Relaxed point defects in Zr13N15 (C2/m)

Each is one defect in a periodic cell, named by the atoms that it adds and removes. Nearby atoms may have rearranged, and its site needn't be the most stable one. Unless it was free, the lattice is the bulk crystal's, which may come from another functional.

One interstitial Fe atom (FeN30Zr26, net moment 3.5 μB), relaxed in r2SCAN with the lattice free:
57
Lattice="-0.0006 -6.4819 -0.0004 -0.1936 -0.0005 -7.9824 14.0024 -1.6193 0.0522" pbc="T T T"
N 11.024 -6.482 -7.856
N 10.962 -3.241 -7.841
N 8.398 -4.946 -7.729
N 8.397 -1.537 -7.731
Zr 3.671 -6.48 -6.815
Zr 3.688 -3.243 -6.832
Zr 0.766 -4.862 -6.677
Zr 0.764 -1.62 -6.676
Zr 11.968 -4.852 -6.581
Zr 8.881 -3.241 -6.558
Zr 11.967 -1.629 -6.578
Zr 9.095 -6.482 -6.372
N 1.778 -6.484 -5.414
N 4.463 -4.863 -5.436
N 1.767 -3.24 -5.413
N 4.458 -1.62 -5.431
N 12.946 -6.481 -5.282
N 12.95 -3.24 -5.277
N 10.137 -4.847 -5.155
N 10.132 -1.638 -5.154
N 7.551 -3.243 -4.968
N 7.579 -6.481 -4.936
Zr 5.58 -6.482 -4.314
Zr 5.557 -3.241 -4.306
Zr 2.655 -4.862 -4.076
Zr 2.656 -1.621 -4.078
Zr -0.085 -6.481 -4.005
Zr 11.191 -6.481 -3.864
Zr 13.901 -4.862 -3.949
Zr 11.163 -3.24 -3.909
Zr 8.266 -4.853 -3.655
Zr 8.27 -1.629 -3.657
N 6.274 -4.869 -3.005
N 6.276 -1.612 -3.004
N 3.677 -6.482 -2.81
N 3.694 -3.238 -2.824
N 0.887 -4.864 -2.687
N 0.891 -1.619 -2.687
N 9.329 -6.482 -2.494
N 12.059 -4.859 -2.541
N 9.381 -3.241 -2.529
N 12.063 -1.621 -2.548
Zr 4.83 -4.838 -1.492
Zr 4.83 -1.645 -1.493
Zr 1.865 -6.479 -1.38
Zr 1.858 -3.244 -1.378
Zr 13.082 -6.482 -1.279
Zr 13.065 -3.239 -1.291
Zr 10.186 -4.859 -1.155
Zr 10.185 -1.621 -1.151
N 5.478 -6.482 -0.266
Fe 7.402 -6.481 -0.308
N 5.312 -3.24 -0.302
N 2.837 -4.874 -0.102
N 2.837 -1.607 -0.106
N 0.006 -3.239 -0.01
N 0.017 -0.003 -0.014
